Relaxed surfaces of TlPb5Cs6Br18 (P-1)

Miller indices refer to the conventional cell with roughly a = 11.6 Å, b = 14.2 Å, c = 16.4 Å, alpha = 71.4°, beta = 87.8°, gamma = 67.3°. A slab's termination, or an adsorbate's site, needn't be the most stable one. Unless it was free, the lattice is the bulk crystal's, which may come from another functional.

A (010) slab (36 Br, 12 Cs, 10 Pb and 2 Tl atoms), relaxed in r2SCAN+rVV10 with the first 20 atoms held:
60
Lattice="11.5475 0 0 -0.8872 16.5216 0 0 0 29.1671" pbc="T T F"
Br 4.629 1.643 12.709
Br 5.57 9.758 12.777
Br 10.764 14.559 12.771
Br 11.15 6.141 13.013
Br 8.049 3.78 13.915
Cs 8.02 7.667 14.247
Br 1.649 11.302 14.34
Cs 2.664 7.901 14.413
Pb 5.072 3.914 14.584
Tl 10.846 3.914 14.584
Tl 4.629 12.175 14.584
Pb 10.403 12.175 14.584
Br 7.609 13.047 14.827
Cs 6.593 16.448 14.754
Cs 2.125 0.161 14.92
Br 2.095 4.048 15.253
Br 10.543 1.687 16.154
Br 10.041 9.79 16.396
Br 3.687 14.591 16.39
Br 5.516 6.185 16.458
Br 11.035 1.811 8.22
Br -0.097 5.874 8.842
Br 10.01 14.023 8.832
Br 5.612 2.748 9.025
Br 1.752 16.227 9.719
Cs 2.284 3.42 9.936
Cs 8.79 3.696 10.214
Pb 10.373 16.398 10.229
Pb 5.48 0.208 10.328
Br 7.946 7.213 10.594
Pb 10.935 7.875 10.671
Pb 5.126 8.049 10.653
Br 2.219 8.874 10.837
Cs 1.369 12.594 10.838
Br 8.34 0.181 11.23
Cs 7.601 13.025 11.26
Br 9.899 10.446 12.14
Br 4.569 5.75 12.193
Br 4.344 14.274 12.176
Br -0.089 2.269 12.543
Br 10.234 5.559 16.624
Br 5.576 2.078 16.974
Br 4.913 10.076 16.991
Br -0.641 13.903 17.027
Br 1.804 7.647 17.937
Cs 1.657 11.325 17.907
Cs 7.889 11.756 18.329
Br 7.039 15.475 18.33
Pb 4.132 16.3 18.514
Pb 9.87 16.475 18.496
Br 2.199 0.615 18.573
Pb 4.665 7.62 18.84
Pb 10.432 7.951 18.939
Cs 1.355 4.132 18.953
Cs 7.861 4.408 19.231
Br 7.505 8.122 19.449
Br 4.533 5.08 20.142
Br 10.241 1.954 20.325
Br 10.795 10.327 20.335
Br 10.657 6.017 20.947

A (01-2) slab (72 Br, 24 Cs, 20 Pb and 4 Tl atoms), relaxed in r2SCAN+rVV10:
120
Lattice="11.5475 0 0 -0.3717 35.1938 0 0 0 28.301" pbc="T T F"
Br 5.277 5.339 8.26
Br 5.061 24.064 8.334
Br 5.431 0.562 8.411
Br 5.166 12.254 8.42
Br 5.028 28.863 8.425
Br 5.274 17.057 8.466
Cs 7.974 3.088 8.923
Cs 7.723 26.442 8.856
Cs 7.827 14.565 9.033
Cs 2.935 2.948 9.19
Cs 2.798 14.661 9.27
Cs 2.699 26.431 9.337
Br 11.178 3.038 10.55
Br 11.047 14.621 10.607
Br 10.907 26.412 10.601
Br 8.267 29.657 10.632
Br 8.465 6.366 10.689
Br 8.306 23.216 10.655
Br 4.679 8.818 10.777
Br 8.356 11.257 10.786
Br 8.499 -0.002 11.017
Pb 5.522 6.033 11.015
Pb 5.619 0.062 11.145
Pb 5.419 11.6 11.143
Br 8.291 17.662 11.142
Pb 5.4 23.441 11.087
Pb 11.341 5.965 11.214
Pb 5.406 17.61 11.196
Br 5.199 20.5 11.179
Pb 5.368 29.394 11.156
Br 5.157 32.337 11.232
Pb 11.228 11.699 11.3
Pb 11.161 23.418 11.261
Pb 11.106 29.409 11.256
Tl 11.36 0.06 11.369
Tl 11.155 17.593 11.463
Br 2.724 0.216 11.572
Br 2.516 17.462 11.593
Br -0.216 32.285 11.646
Br 5.742 3.006 11.782
Br 2.659 5.485 11.838
Br 5.531 14.65 11.844
Br -0.117 20.564 11.785
Br 5.613 26.421 11.785
Br 0.121 8.831 11.903
Br 2.552 12.09 11.937
Br 2.498 23.846 11.893
Br 2.464 29.017 11.922
Cs 8.319 32.332 13.659
Cs 8.632 8.752 13.808
Cs 8.408 20.617 13.769
Br 10.838 5.445 13.892
Br 10.624 23.884 13.942
Br 10.494 28.974 13.921
Cs 2.663 32.281 13.876
Cs 2.987 8.716 14.021
Br 10.662 12.254 13.957
Cs 2.799 20.664 13.979
Br 10.917 0.426 14.143
Br 5.918 6.407 14.069
Br 10.774 17.109 14.232
Br 5.775 23.09 14.158
Cs 2.345 2.852 14.322
Br 6.029 11.261 14.344
Cs 2.158 14.8 14.28
Br 5.854 18.071 14.409
Cs 2.11 26.429 14.425
Br 5.826 29.735 14.38
Br 5.696 34.825 14.359
Cs 8.284 2.899 14.532
Cs 8.06 14.764 14.493
Cs 8.002 26.377 14.642
Br 2.592 11.426 16.364
Br 5.023 14.684 16.398
Br 2.309 29.692 16.379
Br 2.274 34.863 16.408
Br 5.262 2.952 16.516
Br 11.161 8.866 16.457
Br 2.485 18.03 16.463
Br 10.95 20.51 16.519
Br 10.708 32.288 16.516
Br 2.628 6.053 16.708
Br 2.42 23.3 16.729
Br 4.988 26.424 16.654
Tl 5.537 5.922 16.838
Tl 5.332 23.456 16.932
Pb 5.531 0.098 17.04
Pb 5.464 11.816 17.001
Pb 5.215 29.301 17.045
Br 11.493 3.016 17.122
Pb 11.285 5.905 17.105
Pb 5.35 17.55 17.087
Br 11.163 26.372 17.069
Pb 10.952 29.315 17.145
Pb 11.292 0.074 17.214
Br 8.4 5.854 17.159
Pb 11.272 11.916 17.158
Pb 11.073 23.454 17.156
Pb 11.169 17.483 17.286
Br 8.193 23.518 17.284
Br 8.336 12.259 17.515
Br 0.465 14.698 17.524
Br 8.386 0.3 17.646
Br 8.227 17.149 17.612
Br 5.645 8.895 17.694
Br 8.053 29.053 17.669
Br 5.413 32.297 17.7
Br 5.514 20.478 17.751
Cs 2.346 8.855 19.031
Cs 2.074 32.279 18.964
Cs 2.209 20.567 19.111
Cs 8.865 8.95 19.268
Cs 8.718 20.428 19.378
Cs 8.597 32.267 19.445
Br 11.418 6.459 19.835
Br -0.022 11.262 19.881
Br 11.261 22.954 19.89
Br -0.256 29.846 19.876
Br -0.133 18.177 20.041
Br -0.288 34.645 19.967

A (01-2) slab (72 Br, 24 Cs, 20 Pb and 4 Tl atoms), relaxed in r2SCAN+rVV10:
120
Lattice="11.5475 0 0 -0.3717 35.1938 0 0 0 28.301" pbc="T T F"
Br 5.274 5.324 8.29
Br 5.383 0.549 8.412
Br 5.182 12.283 8.415
Br 5.083 24.055 8.366
Br 5.048 28.852 8.433
Br 5.249 17.066 8.452
Cs 7.972 3.044 8.897
Cs 7.739 26.436 8.866
Cs 7.847 14.612 9.001
Cs 2.932 2.932 9.244
Cs 2.808 14.679 9.297
Cs 2.721 26.422 9.342
Br 11.168 3.046 10.553
Br 11.056 14.643 10.627
Br 8.329 23.178 10.626
Br 10.929 26.402 10.596
Br 8.283 29.671 10.629
Br 8.474 6.352 10.655
Br 4.823 8.822 10.823
Br 8.381 11.309 10.766
Br 8.14 35.123 10.902
Pb 5.549 6.001 11.038
Br 8.326 17.728 11.028
Pb 5.637 0.044 11.145
Pb 5.453 11.64 11.138
Br 5.153 20.515 11.123
Pb 5.428 23.439 11.12
Pb 11.333 5.948 11.234
Pb 5.438 17.63 11.18
Pb 5.384 29.386 11.165
Br 5.13 32.319 11.226
Pb 11.246 11.715 11.305
Pb 11.169 23.428 11.265
Pb 11.118 29.407 11.26
Tl 11.378 0.06 11.356
Tl 11.185 17.602 11.453
Br -0.172 32.275 11.624
Br 2.756 0.272 11.713
Br 2.552 17.404 11.704
Br -0.064 20.558 11.703
Br 5.786 2.998 11.783
Br 2.666 5.512 11.847
Br 5.592 14.669 11.84
Br 5.639 26.416 11.804
Br 0.121 8.842 11.859
Br 2.575 12.093 11.933
Br 2.519 23.833 11.893
Br 2.477 29.018 11.916
Cs 8.327 32.338 13.592
Cs 8.447 20.591 13.699
Cs 8.62 8.768 13.757
Br 10.797 5.456 13.911
Cs 2.821 20.627 13.949
Br 10.593 23.874 13.939
Br 10.488 28.962 13.917
Cs 2.671 32.289 13.886
Cs 3.004 8.739 13.98
Br 10.665 12.239 13.964
Br 10.855 0.439 14.131
Br 5.955 6.373 14.087
Br 10.737 17.142 14.214
Br 5.836 23.077 14.17
Br 6.027 11.277 14.337
Cs 2.141 14.777 14.321
Cs 2.323 2.889 14.352
Br 5.895 18.06 14.39
Cs 2.101 26.42 14.415
Br 5.832 29.747 14.384
Br 5.727 34.835 14.362
Cs 8.072 14.748 14.544
Cs 8.244 2.925 14.602
Cs 7.993 26.371 14.709
Br 2.569 11.423 16.368
Br 5.023 14.673 16.441
Br 2.295 29.692 16.385
Br 2.254 34.877 16.408
Br 11.1 8.846 16.461
Br 2.478 18.003 16.454
Br 10.906 20.518 16.518
Br 10.681 32.293 16.497
Br 5.208 2.957 16.598
Br 2.592 6.112 16.597
Br 2.388 23.244 16.588
Br 4.945 26.435 16.677
Tl 5.507 5.914 16.848
Tl 5.314 23.456 16.945
Pb 5.523 0.087 17.036
Pb 5.446 11.8 16.996
Pb 5.202 29.303 17.041
Pb 11.254 5.886 17.121
Pb 5.358 17.568 17.067
Br 11.19 26.391 17.075
Pb 10.936 29.323 17.136
Pb 11.264 0.077 17.181
Br -0.009 3.001 17.178
Pb 11.239 11.875 17.163
Pb 11.054 23.471 17.156
Br 8.366 5.787 17.273
Pb 11.143 17.515 17.263
Br 8.18 23.586 17.399
Br 8.31 12.207 17.535
Br 0.322 14.694 17.478
Br 8.217 17.164 17.646
Br 8.363 0.337 17.675
Br 5.636 8.872 17.674
Br 5.524 20.469 17.748
Br 8.038 29.038 17.672
Br 5.391 32.307 17.705
Cs 2.336 8.837 19.004
Cs 2.052 32.288 18.959
Cs 2.212 20.584 19.057
Cs 8.845 8.904 19.3
Cs 8.72 20.472 19.404
Cs 8.581 32.274 19.435
Br 11.443 6.45 19.849
Br -0.038 11.233 19.886
Br -0.239 22.966 19.889
Br -0.276 29.857 19.868
Br -0.311 34.654 19.935
Br -0.129 18.192 20.011

A (101) slab (72 Br, 24 Cs, 20 Pb and 4 Tl atoms), relaxed in r2SCAN+rVV10 with the first 57 atoms held:
120
Lattice="14.1428 0 0 0.9202 19.6408 0 0 0 32.6161" pbc="T T F"
Br 13.235 2.386 12.603
Br 3.23 5.179 12.584
Br 13.119 11.732 12.676
Br 4.513 15.494 12.692
Cs 9.528 2.041 13.626
Cs 5.249 8.525 13.665
Cs 0.833 14.937 13.761
Br 2.707 1.312 14.222
Br 7.044 5.378 14.169
Br 8.458 14.556 14.239
Pb 0.089 0.144 14.319
Pb 4.969 3.449 14.283
Tl 9.928 6.684 14.289
Pb 0.743 9.919 14.296
Pb 5.623 13.223 14.26
Tl 10.388 16.504 14.289
Br 12.317 18.451 14.34
Br 12.812 7.989 14.41
Br 3.006 12.055 14.357
Cs 5.8 18.07 14.818
Cs 0.464 4.842 14.914
Cs 10.327 11.326 14.953
Br 6.737 1.635 15.903
Br 11.033 4.28 15.934
Br 12.018 14.797 15.937
Br 2.12 17.514 15.887
Br 2.482 8.188 15.995
Br 6.62 10.982 15.976
Br 9.23 17.525 16.621
Br 13.742 11.061 16.831
Br 5.107 14.713 16.752
Br 13.917 1.572 16.937
Br 3.873 4.448 16.938
Br 9.47 8.227 17.009
Cs 7.729 4.918 17.737
Cs 3.294 11.469 17.944
Cs 12.936 18.007 17.955
Br 5.466 18.672 18.398
Pb 7.291 0.201 18.465
Br 10.014 1.343 18.543
Pb 12.18 3.444 18.505
Br 14.345 5.545 18.467
Pb 2.925 6.687 18.545
Br 9.933 12.067 18.534
Pb 12.64 13.265 18.505
Br 1.204 14.462 18.476
Pb 3.347 16.574 18.457
Br 5.671 7.857 18.612
Pb 7.789 9.955 18.553
Cs 12.344 8.522 19.056
Cs 7.843 15.06 19.067
Cs 2.487 1.97 19.274
Br 1.667 18.303 20.001
Br 6.344 2.441 20.073
Br 10.442 5.317 20.073
Br 11.538 15.468 20.179
Br 1.906 9.004 20.389
Br 9.355 7.794 8.606
Br 13.844 1.113 8.725
Br 4.925 14.326 8.746
Br 4.322 4.297 8.776
Br 13.873 10.859 8.801
Br 9.6 17.353 8.769
Pb 7.877 9.816 9.826
Br 14.369 5.285 9.89
Pb 12.336 3.187 9.979
Pb 2.934 6.382 9.986
Br 9.88 1.426 10.116
Br 5.339 8.206 10.059
Cs 3.062 11.563 10.147
Br 9.954 11.933 10.089
Pb 12.655 12.933 10.121
Pb 3.513 16.306 10.108
Cs 12.873 18.101 10.101
Pb 8.331 19.463 10.076
Br 1.031 14.617 10.207
Br 5.612 18.345 10.199
Cs 7.446 5.235 10.364
Cs 2.575 1.791 10.657
Cs 7.854 14.918 10.675
Cs 12.228 8.265 10.773
Br 10.692 5.063 11.734
Br 6.204 11.745 11.802
Br 6.157 2.143 11.923
Br 1.79 8.708 11.869
Br 1.759 18.21 11.966
Br 11.51 15.373 12.067
Br 8.738 8.912 12.327
Br 8.778 18.282 12.695
Br 5.963 11.723 20.46
Br 4.439 15.193 20.797
Br 8.879 18.217 20.777
Br 13.367 2.282 20.93
Br 3.699 5.247 20.995
Br 8.972 8.841 20.996
Br 13.388 11.745 20.962
Cs 0.805 15.226 22.047
Cs 9.894 1.777 22.108
Cs 5.388 8.373 22.239
Cs 5.664 18.156 22.437
Cs 0.511 5.172 22.563
Cs 10.055 11.83 22.569
Br 12.644 18.289 22.567
Pb 10.168 6.472 22.686
Tl 0.862 9.928 22.689
Br 7.822 14.701 22.696
Br 3.008 1.746 22.791
Pb 5.47 3.154 22.752
Pb 10.601 16.403 22.766
Br 12.664 8.636 22.881
Pb 5.476 13.084 22.9
Br 7.596 5.444 22.955
Tl 1.355 19.492 23.193
Br 2.314 12.02 23.313
Br 6.881 1.08 23.923
Br 11.465 4.401 24.008
Br 12.053 14.407 24.04
Br 2.826 17.125 24.138
Br 2.155 8.151 24.198
Br 6.869 11.036 24.193

A (210) slab (72 Br, 24 Cs, 20 Pb and 4 Tl atoms), relaxed in r2SCAN+rVV10 with the first 34 atoms held:
120
Lattice="16.5454 0 0 7.8919 24.5715 0 0 0 28.6883" pbc="T T F"
Cs 8.366 12.433 13.368
Cs 16.777 4.153 13.485
Cs 16.463 20.589 13.629
Cs 12.16 16.162 13.702
Cs 12.481 -0.002 13.805
Cs 4.114 8.104 13.83
Br 1.331 0.583 13.903
Br 12.903 5.253 13.951
Br 9.334 8.744 13.97
Br 8.288 15.996 14.033
Br 20.018 20.645 14.045
Br 16.49 24.245 13.997
Br 3.814 4.232 14.136
Br 4.549 13.303 14.109
Br 17.567 16.903 14.06
Br 12.751 21.552 14.072
Br 16.79 7.723 14.155
Br 11.817 12.394 14.202
Cs 9.034 4.872 14.276
Cs 17.212 12.978 14.301
Cs 8.88 21.386 14.403
Cs 21.122 16.959 14.477
Cs 12.916 8.823 14.62
Cs 4.781 0.543 14.737
Br 14.557 15.078 16.163
Br 10.925 18.523 16.235
Br 22.593 23.195 16.195
Br 11.136 2.311 16.294
Br 6.466 6.987 16.316
Br 19.489 10.524 16.429
Br 6.77 19.124 16.424
Br 15.12 2.834 16.467
Br 15.2 10.915 16.517
Br 7.067 2.763 16.575
Br 8.151 17.277 8.191
Br 21.465 20.516 8.222
Cs 21.098 16.939 8.83
Cs 8.301 20.645 9.267
Br 2.207 2.667 10.637
Br 18.369 18.821 10.629
Br 10.664 10.693 10.712
Br 6.524 14.312 10.674
Br 14.988 22.138 10.693
Br 15.165 6.062 10.776
Br 10.919 14.418 10.832
Br 19.098 23.048 10.791
Tl 8.633 0.319 10.882
Pb 8.483 16.601 10.872
Pb 20.783 20.842 10.929
Br 10.617 22.922 10.861
Br 10.638 6.43 10.968
Br 2.526 6.706 10.989
Br 18.979 14.77 11.007
Pb 0.546 0.345 11.266
Pb 12.691 4.267 11.289
Pb 8.627 8.389 11.259
Pb 4.549 4.23 11.403
Pb 16.797 8.289 11.354
Pb 4.301 12.447 11.373
Pb 16.706 16.667 11.378
Pb 12.646 20.782 11.351
Tl 12.584 12.412 11.566
Br 6.307 18.351 11.598
Br 14.601 2.014 11.732
Br 14.434 10.467 11.709
Br 6.167 10.235 11.758
Br 14.659 14.212 11.83
Br 23.101 22.516 11.843
Br 10.183 18.843 11.863
Br 6.718 6.377 11.992
Br 14.321 18.315 11.955
Br 6.427 2.3 12.092
Br 10.617 2.543 12.114
Br 18.678 10.647 12.148
Br 6.756 11.069 16.42
Pb 8.579 16.847 16.659
Br 15.144 18.917 16.673
Pb 20.919 20.921 16.671
Pb 8.93 0.377 16.83
Pb 12.941 4.577 16.927
Pb 8.672 8.742 17.026
Tl 4.618 12.705 16.991
Br 19.054 14.468 17.034
Pb 4.747 4.546 17.111
Br 10.651 6.669 17.145
Pb 17.122 8.664 17.059
Pb 12.891 12.831 17.101
Pb 16.996 16.786 17.119
Pb 12.7 20.859 17.177
Tl 0.505 0.397 17.366
Br 2.364 6.373 17.352
Br 6.32 14.863 17.393
Br 10.754 22.873 17.427
Br 14.803 6.943 17.47
Br 10.518 14.631 17.507
Br 18.738 22.731 17.455
Br 14.682 22.991 17.455
Br 2.944 2.387 17.618
Br 11.033 10.557 17.666
Br 19.178 18.58 17.662
Cs 12.994 0.699 19.014
Cs 12.989 16.829 18.994
Cs 4.585 8.463 19.228
Cs 16.698 4.268 19.365
Cs 9.003 4.412 19.356
Cs 8.319 12.404 19.356
Cs 17.169 12.815 19.511
Cs 16.619 20.567 19.468
Cs 5.294 0.776 19.661
Br 4.551 12.12 19.663
Br 8.998 0.886 19.813
Br 12.813 4.226 19.804
Br 8.119 8.727 19.841
Cs 13.501 9.215 19.785
Br 5.413 4.729 19.912
Br 17.201 9.218 19.914
Br 13.579 12.947 19.9
Br 16.404 16.55 19.905
Br 13.032 20.275 19.968
Br 16.269 0.932 20.237

A (11-1) slab (72 Br, 24 Cs, 20 Pb and 4 Tl atoms), relaxed in r2SCAN+rVV10 with the first 48 atoms held:
120
Lattice="14.3518 0 0 -0.2219 20.677 0 0 0 31.3725" pbc="T T F"
Br 7.043 4.961 13.229
Br 11.533 18.851 13.216
Br 2.382 12.228 13.327
Cs 13.797 5.753 13.516
Cs 4.22 19.383 13.535
Cs 9.151 12.53 13.579
Pb 4.712 3.409 13.673
Pb 14.051 20.653 13.692
Tl 9.499 6.892 13.755
Pb -0.067 10.376 13.838
Pb 4.724 13.809 13.819
Tl 9.388 17.231 13.755
Cs 9.846 1.255 13.931
Cs 5.2 8.031 13.995
Cs 0.204 15.079 13.975
Br 2.264 1.557 14.183
Br 11.954 8.824 14.282
Br 7.242 15.611 14.295
Br 5.829 11.375 15.178
Br 11.074 15.573 15.248
Br 0.838 18.399 15.215
Br 6.454 1.54 15.259
Br 10.708 4.408 15.29
Br 1.779 8.434 15.278
Br 8.744 18.799 16.082
Br 13.073 1.041 16.196
Br 4.129 4.987 16.164
Br 13.674 12.03 16.245
Br 3.374 14.948 16.236
Br 8.19 7.973 16.367
Br 0.016 5.084 17.104
Br 9.497 12.052 17.166
Br 4.586 18.989 17.184
Cs 7.524 4.638 17.384
Cs 2.701 11.603 17.509
Cs 12.072 18.525 17.615
Pb 7.183 0 17.701
Pb 11.963 3.411 17.662
Pb 2.348 6.86 17.664
Pb 7.072 10.339 17.701
Pb 11.796 13.817 17.739
Pb 2.182 17.266 17.741
Cs 2.072 2.152 17.788
Cs 11.443 9.074 17.894
Cs 6.62 16.039 18.018
Br 9.558 1.689 18.218
Br 4.647 8.625 18.236
Br 14.129 15.593 18.299
Br 13.619 1.125 8.345
Br 3.594 14.873 8.405
Br 8.672 18.368 8.413
Br 8.452 8.011 8.503
Br 13.426 11.648 8.498
Br 4.163 4.776 8.625
Pb 12.163 3.215 9.643
Br 0.06 5.094 9.566
Pb 7.137 10.145 9.732
Br 9.445 12.115 9.708
Pb 2.335 16.979 9.745
Br 4.657 18.846 9.659
Cs 11.991 18.85 9.698
Cs 7.566 4.718 9.774
Pb 2.529 6.702 9.806
Pb 11.965 13.584 9.792
Pb 7.219 20.317 9.786
Cs 2.44 11.783 9.854
Cs 6.68 15.839 10.062
Cs 2.153 2.139 10.193
Br 9.749 1.436 10.265
Cs 11.464 9.005 10.317
Br 4.595 8.777 10.445
Br 14.108 15.634 10.367
Br 10.826 5.516 11.178
Br 1.01 19.464 11.336
Br 5.573 1.744 11.363
Br 0.577 8.816 11.407
Br 5.849 12.661 11.388
Br 10.003 15.784 11.505
Br 13.121 2.379 12.188
Br 8.151 9.362 12.198
Br 3.388 16.094 12.242
Br 2.902 5.487 12.34
Br 12.545 12.407 12.308
Br 7.648 19.047 12.347
Br 5.399 2.004 18.993
Br 0.472 8.787 19.128
Br 10.577 5.719 19.194
Br 10.061 15.878 19.195
Br 5.837 12.575 19.32
Br 1.054 19.676 19.274
Br 12.488 12.239 20.035
Br 3.452 16.164 20.045
Br 13.302 2.205 20.137
Br 8.295 9.155 20.14
Br 7.755 19.243 20.138
Br 3.087 5.107 20.153
Br 2.266 11.803 21.143
Br 6.676 5.313 21.179
Cs 13.944 5.56 21.244
Tl 4.881 3.317 21.339
Cs 9.027 12.531 21.284
Br 11.923 19.148 21.252
Cs 4.372 19.366 21.371
Pb 0.075 10.067 21.643
Cs 9.923 1.443 21.69
Pb 9.573 6.68 21.669
Cs 4.879 8.97 21.744
Cs 0.295 15.039 21.742
Br 11.764 8.447 21.796
Br 7.133 15.685 21.806
Pb 9.621 16.99 21.779
Pb 0.019 20.481 21.773
Br 2.667 1.905 21.988
Tl 4.784 13.597 22.183
Br 6.399 1.789 22.892
Br 1.566 8.098 22.91
Br 11.181 15.012 22.934
Br 10.917 4.611 23.012
Br 1.296 18.319 23.012
Br 6.439 11.543 23.431

A (232) slab (108 Br, 36 Cs, 30 Pb and 6 Tl atoms), relaxed in r2SCAN+rVV10 with the first 60 atoms held:
180
Lattice="19.6623 0 0 -0.4436 28.8372 0 0 0 28.657" pbc="T T F"
Br 2.099 6.679 12.321
Br 8.733 1.875 12.536
Br 15.164 11.427 12.507
Br 3.229 14.41 12.472
Br 15.35 18.101 12.515
Br 9.481 23.98 12.462
Br 2.159 27.767 12.488
Br 16.35 4.789 12.586
Br 1.854 21.129 12.626
Br 8.957 8.496 12.693
Br 8.676 16.106 12.694
Br 15.059 25.894 12.729
Br 12.722 3.101 13.482
Br 19.022 12.628 13.487
Br 5.825 22.489 13.568
Cs 15.886 14.774 13.85
Cs 9.423 5.133 13.984
Cs 2.439 24.443 14.028
Cs 5.853 0.331 14.129
Br 3.251 2.896 14.076
Cs 18.676 19.307 14.13
Br 16.137 21.965 14.14
Pb 4.339 5.694 14.244
Cs 12.273 9.89 14.205
Pb 1.102 0.85 14.329
Pb 10.933 0.85 14.329
Pb 17.374 10.429 14.289
Br 9.745 12.645 14.265
Tl 0.88 15.268 14.329
Tl 10.711 15.268 14.329
Pb 13.944 20.05 14.29
Pb 7.289 24.956 14.252
Pb 14.134 5.581 14.405
Pb 7.478 10.486 14.367
Br 11.677 17.892 14.392
Pb 4.048 20.107 14.368
Pb 17.083 24.843 14.413
Cs 16.013 1.368 14.528
Br 5.286 8.572 14.517
Cs 2.747 11.23 14.527
Cs 9.15 20.647 14.452
Cs 18.984 6.094 14.629
Br 18.171 27.641 14.581
Cs 12 25.404 14.673
Cs 5.536 15.763 14.807
Br 15.598 8.048 15.089
Br 2.4 17.908 15.17
Br 8.7 27.436 15.175
Br 6.364 4.643 15.928
Br -0.093 9.408 16.031
Br 12.747 14.431 15.963
Br 12.465 22.041 15.964
Br 6.072 12.436 16.142
Br 5.073 25.748 16.071
Br 12.689 28.662 16.121
Br 19.263 2.77 16.169
Br 11.941 6.557 16.195
Br 18.193 16.127 16.185
Br 6.258 19.11 16.151
Br -0.339 23.858 16.336
Br 2.16 27.619 8.371
Br 9.347 1.245 8.556
Br 3.185 6.79 8.575
Br 15.767 11.006 8.621
Br 1.87 14.362 8.707
Br 2.499 20.567 8.738
Br 8.148 23.665 8.668
Br 16.432 25.623 8.717
Br 9.773 16.129 8.828
Br 14.898 4.569 8.857
Br 8.304 9.51 8.915
Br 14.747 19.45 8.858
Br 5.993 14.997 9.378
Br 12.161 24.581 9.399
Br 18.985 5.645 9.468
Tl 14.076 27.027 9.793
Cs 9.215 26.817 9.947
Pb 1.046 7.916 10.005
Cs 18.758 12.632 10.038
Pb 16.768 17.876 10.04
Cs 12.403 2.343 10.069
Pb 7.728 2.941 10.102
Pb 14.063 12.559 10.129
Pb 3.909 13.029 10.119
Br 15.773 14.886 10.069
Cs 5.609 21.686 10.13
Pb 10.322 22.55 10.076
Pb 17.081 3.397 10.174
Br 9.746 4.977 10.226
Pb 10.274 8.09 10.214
Pb 7.632 17.244 10.241
Pb 0.836 22.285 10.209
Cs 15.589 7.773 10.323
Tl 3.742 27.187 10.343
Br 5.251 0.915 10.365
Cs 2.679 3.668 10.405
Br 3.1 24.418 10.392
Cs 9.044 12.945 10.471
Cs 2.292 17.441 10.524
Cs 15.417 22.775 10.495
Br 11.827 10.508 10.609
Br 18.294 20.345 10.585
Cs 12.094 18.012 10.7
Cs 5.428 8.419 10.81
Br 8.85 19.907 10.833
Cs 18.364 27.528 10.821
Br 2.291 10.603 10.888
Br 15.731 0.969 10.96
Br 5.953 26.389 11.638
Br 5.99 4.983 11.826
Br 18.825 16.444 11.881
Br 19.414 2.163 12.042
Br 18.444 8.871 12.056
Br 6.077 11.766 12.114
Br 5.32 18.459 12.131
Br 12.432 21.371 12.13
Br 18.928 24.222 12.136
Br 11.663 28.089 12.135
Br 12.286 14.634 12.183
Br 12.706 6.858 12.304
Br 8.716 23.679 16.353
Br 9.76 2.448 16.522
Br 2.495 6.315 16.522
Br 8.991 9.166 16.527
Br 16.103 12.078 16.526
Br 9.136 15.903 16.474
Br 15.346 18.771 16.543
Br 2.979 21.666 16.601
Br 2.008 28.374 16.615
Br 2.598 14.093 16.776
Br 15.433 25.554 16.832
Br 15.47 4.148 17.019
Br 6.135 0.73 17.697
Cs 3.059 3.009 17.836
Br 12.572 10.63 17.824
Br 19.131 19.934 17.769
Cs 15.995 22.118 17.847
Cs 9.329 12.524 17.957
Br 9.595 20.029 18.048
Br 3.129 10.192 18.072
Cs 19.131 13.096 18.133
Cs 6.006 7.762 18.162
Cs 12.378 17.592 18.186
Br 16.615 0.785 18.292
Tl 17.681 3.35 18.314
Br 18.323 6.118 18.265
Cs 5.833 22.764 18.334
Cs 18.744 26.869 18.252
Pb 0.924 8.251 18.448
Pb 13.791 13.293 18.416
Pb 11.149 22.447 18.443
Br 11.676 25.56 18.431
Cs 15.813 8.851 18.527
Pb 17.513 17.508 18.538
Pb 7.36 17.977 18.528
Pb 4.341 27.14 18.483
Pb 11.1 7.986 18.581
Pb 4.655 12.661 18.617
Br 5.649 15.65 18.588
Cs 2.665 17.905 18.619
Pb 13.694 27.596 18.555
Cs 9.02 28.194 18.588
Cs 12.208 3.72 18.71
Pb 0.714 22.62 18.652
Tl 7.347 3.51 18.864
Br 2.437 24.892 19.189
Br 9.262 5.956 19.258
Br 15.43 15.54 19.279
Br 13.119 21.027 19.742
Br 6.676 11.087 19.799
Br 11.65 14.408 19.829
Br 6.525 25.968 19.8
Br 4.991 4.914 19.94
Br 18.924 9.97 19.919
Br 13.275 6.872 19.989
Br -0.11 16.175 19.95
Br 5.655 19.531 20.036
Br 12.519 0.455 20.101
Br 18.237 23.747 20.082
Br 19.263 2.918 20.286

A (001) slab (36 Br, 12 Cs, 10 Pb and 2 Tl atoms), relaxed in r2SCAN+rVV10 with the first 27 atoms held:
60
Lattice="11.5475 0 0 5.516 13.0228 0 0 0 32.2238" pbc="T T F"
Br 3.653 0.878 12.877
Br 11.493 6.411 13.016
Pb 0.763 0.182 13.327
Pb 6.545 0.255 13.301
Br 7.244 7.155 13.456
Br 14.938 12.54 13.665
Br 7.023 3.01 14.254
Br 11.954 2.586 14.789
Cs 4.201 9.192 14.817
Br 3.867 5.453 14.993
Cs 9.785 9.024 15.197
Br 7.23 11.611 15.738
Pb 6.661 5.515 15.897
Tl 12.435 5.515 15.897
Br 11.608 12.441 16.056
Cs 3.537 2.005 16.597
Br 9.455 5.577 16.8
Cs 9.121 1.837 16.976
Br 12.915 8.443 17.005
Br 6.299 8.02 17.54
Br 15.448 11.512 18.129
Br 6.078 3.875 18.337
Pb 6.777 10.774 18.492
Pb 12.559 10.847 18.466
Br 13.376 4.619 18.778
Br 9.669 10.151 18.917
Br 1.725 0.537 19.462
Br 12.309 9.801 8.484
Br 12.135 5.567 9.2
Cs 9.528 11.773 9.922
Br 9.067 8.01 9.978
Cs 14.934 11.583 10.182
Br 6.006 4.975 10.265
Br 6.947 1.054 10.552
Pb 11.944 7.949 10.561
Br 11.829 1.445 10.79
Pb 6.28 7.664 10.837
Br 14.847 8.011 11.348
Cs 9.263 3.994 11.391
Cs 2.773 4.214 11.722
Br 6.527 10.642 11.8
Br 11.741 10.433 12.433
Cs 10.416 6.759 20.121
Br 6.808 0.259 20.231
Cs 4.17 6.865 20.27
Br 9.97 2.913 20.458
Pb 6.977 3.186 20.957
Br 13.136 9.343 21.07
Pb 1.355 2.882 21.244
Br 6.432 9.83 21.286
Br 7.286 5.936 21.782
Cs 15.486 12.28 21.811
Br 4.26 2.986 21.956
Cs 9.318 12.2 22.034
Br 12.948 5.709 22.665
Br 9.908 8.906 23.284
Br 1 1.084 23.411
Pb 12.761 8.313 23.705
Tl 6.886 8.219 23.844
Br 15.412 9.333 24.185
